Relaxed structures from a DFT study of a single Cu adatom on Cu(111) with Sb in a quarter of its top layer

They can include metastable forms and reference structures, such as a clean host or a free molecule. Learned potentials proposed many of the starting structures, and made any amorphous part.

A clean slab (Cu60Sb4), relaxed in r2SCAN+rVV10 with the first 32 atoms held:
64
Lattice="10.0709 0 0 5.0354 8.7217 0 0 0 21.7" pbc="T T F"
Cu 1.259 0.727 2
Cu 3.777 0.727 2
Cu 6.294 0.727 2
Cu 8.812 0.727 2
Cu 2.518 2.907 2
Cu 5.035 2.907 2
Cu 7.553 2.907 2
Cu 10.071 2.907 2
Cu 3.777 5.088 2
Cu 6.294 5.088 2
Cu 8.812 5.088 2
Cu 11.33 5.088 2
Cu 5.035 7.268 2
Cu 7.553 7.268 2
Cu 10.071 7.268 2
Cu 12.589 7.268 2
Cu 2.518 1.454 4.056
Cu 5.035 1.454 4.056
Cu 7.553 1.454 4.056
Cu 10.071 1.454 4.056
Cu 3.777 3.634 4.056
Cu 6.294 3.634 4.056
Cu 8.812 3.634 4.056
Cu 11.33 3.634 4.056
Cu 5.035 5.814 4.056
Cu 7.553 5.814 4.056
Cu 10.071 5.814 4.056
Cu 12.589 5.814 4.056
Cu 6.294 7.995 4.056
Cu 8.812 7.995 4.056
Cu 11.33 7.995 4.056
Cu 13.848 7.995 4.056
Cu 0.011 0.006 6.102
Cu 2.507 0.006 6.102
Cu 5.047 0.006 6.102
Cu 7.542 0.006 6.102
Cu 1.259 2.167 6.102
Cu 3.777 2.18 6.067
Cu 6.294 2.167 6.102
Cu 8.812 2.18 6.067
Cu 2.529 4.367 6.102
Cu 5.024 4.367 6.102
Cu 7.564 4.367 6.102
Cu 10.06 4.367 6.102
Cu 3.777 6.528 6.102
Cu 6.294 6.541 6.067
Cu 8.812 6.528 6.102
Cu 11.33 6.541 6.067
Cu 3.777 0.726 8.123
Cu 8.812 0.726 8.123
Cu 2.517 2.908 8.123
Cu 5.036 2.908 8.123
Cu 7.552 2.908 8.123
Cu 10.072 2.908 8.123
Cu 6.294 5.087 8.123
Cu 11.33 5.087 8.123
Cu 5.035 7.269 8.123
Cu 7.554 7.269 8.123
Cu 10.07 7.269 8.123
Cu 12.589 7.269 8.123
Sb 1.259 0.727 8.881
Sb 6.294 0.727 8.881
Sb 3.777 5.088 8.881
Sb 8.812 5.088 8.881

A clean slab (Cu60Sb4), relaxed in PBEsol with the first 32 atoms held:
64
Lattice="10.08 0 0 5.04 8.7295 0 0 0 21.7195" pbc="T T F"
Cu 1.26 0.727 2.002
Cu 3.78 0.727 2.002
Cu 6.3 0.727 2.002
Cu 8.82 0.727 2.002
Cu 2.52 2.91 2.002
Cu 5.04 2.91 2.002
Cu 7.56 2.91 2.002
Cu 10.08 2.91 2.002
Cu 3.78 5.092 2.002
Cu 6.3 5.092 2.002
Cu 8.82 5.092 2.002
Cu 11.34 5.092 2.002
Cu 5.04 7.275 2.002
Cu 7.56 7.275 2.002
Cu 10.08 7.275 2.002
Cu 12.6 7.275 2.002
Cu 2.52 1.455 4.059
Cu 5.04 1.455 4.059
Cu 7.56 1.455 4.059
Cu 10.08 1.455 4.059
Cu 3.78 3.637 4.059
Cu 6.3 3.637 4.059
Cu 8.82 3.637 4.059
Cu 11.34 3.637 4.059
Cu 5.04 5.82 4.059
Cu 7.56 5.82 4.059
Cu 10.08 5.82 4.059
Cu 12.6 5.82 4.059
Cu 6.3 8.002 4.059
Cu 8.82 8.002 4.059
Cu 11.34 8.002 4.059
Cu 13.86 8.002 4.059
Cu 0.011 0.006 6.106
Cu 2.509 0.006 6.106
Cu 5.051 0.006 6.106
Cu 7.549 0.006 6.106
Cu 1.26 2.17 6.106
Cu 3.78 2.182 6.075
Cu 6.3 2.17 6.106
Cu 8.82 2.182 6.075
Cu 2.531 4.371 6.106
Cu 5.029 4.371 6.106
Cu 7.571 4.371 6.106
Cu 10.069 4.371 6.106
Cu 3.78 6.534 6.106
Cu 6.3 6.547 6.075
Cu 8.82 6.534 6.106
Cu 11.34 6.547 6.075
Cu 3.78 0.726 8.13
Cu 8.82 0.726 8.13
Cu 2.519 2.91 8.13
Cu 5.041 2.91 8.13
Cu 7.559 2.91 8.13
Cu 10.081 2.91 8.13
Cu 6.3 5.091 8.13
Cu 11.34 5.091 8.13
Cu 5.039 7.275 8.13
Cu 7.561 7.275 8.13
Cu 10.079 7.275 8.13
Cu 12.601 7.275 8.13
Sb 1.26 0.727 8.86
Sb 6.3 0.727 8.86
Sb 3.78 5.092 8.86
Sb 8.82 5.092 8.86

A clean slab (Cu60Sb4), relaxed in RPBE with the first 32 atoms held:
64
Lattice="10.3891 0 0 5.1946 8.9972 0 0 0 22.3857" pbc="T T F"
Cu 1.299 0.75 2.063
Cu 3.896 0.75 2.063
Cu 6.493 0.75 2.063
Cu 9.091 0.75 2.063
Cu 2.597 2.999 2.063
Cu 5.194 2.999 2.063
Cu 7.792 2.999 2.063
Cu 10.389 2.999 2.063
Cu 3.896 5.248 2.063
Cu 6.493 5.248 2.063
Cu 9.091 5.248 2.063
Cu 11.688 5.248 2.063
Cu 5.195 7.498 2.063
Cu 7.792 7.498 2.063
Cu 10.389 7.498 2.063
Cu 12.986 7.498 2.063
Cu 2.597 1.5 4.184
Cu 5.195 1.5 4.184
Cu 7.792 1.5 4.184
Cu 10.389 1.5 4.184
Cu 3.896 3.749 4.184
Cu 6.493 3.749 4.184
Cu 9.091 3.749 4.184
Cu 11.688 3.749 4.184
Cu 5.195 5.998 4.184
Cu 7.792 5.998 4.184
Cu 10.389 5.998 4.184
Cu 12.986 5.998 4.184
Cu 6.493 8.248 4.184
Cu 9.091 8.248 4.184
Cu 11.688 8.248 4.184
Cu 14.285 8.248 4.184
Cu 0.011 0.006 6.289
Cu 2.586 0.006 6.289
Cu 5.206 0.006 6.289
Cu 7.781 0.006 6.289
Cu 1.299 2.237 6.289
Cu 3.896 2.249 6.257
Cu 6.493 2.237 6.289
Cu 9.091 2.249 6.257
Cu 2.608 4.505 6.289
Cu 5.184 4.505 6.289
Cu 7.803 4.505 6.289
Cu 10.378 4.505 6.289
Cu 3.896 6.735 6.289
Cu 6.493 6.748 6.257
Cu 9.091 6.735 6.289
Cu 11.688 6.748 6.257
Cu 3.896 0.748 8.374
Cu 9.091 0.748 8.374
Cu 2.596 3 8.374
Cu 5.196 3 8.374
Cu 7.791 3 8.374
Cu 10.391 3 8.374
Cu 6.493 5.247 8.374
Cu 11.688 5.247 8.374
Cu 5.193 7.498 8.374
Cu 7.793 7.498 8.374
Cu 10.388 7.498 8.374
Cu 12.988 7.498 8.374
Sb 1.299 0.75 9.126
Sb 6.493 0.75 9.126
Sb 3.896 5.248 9.126
Sb 9.091 5.248 9.126
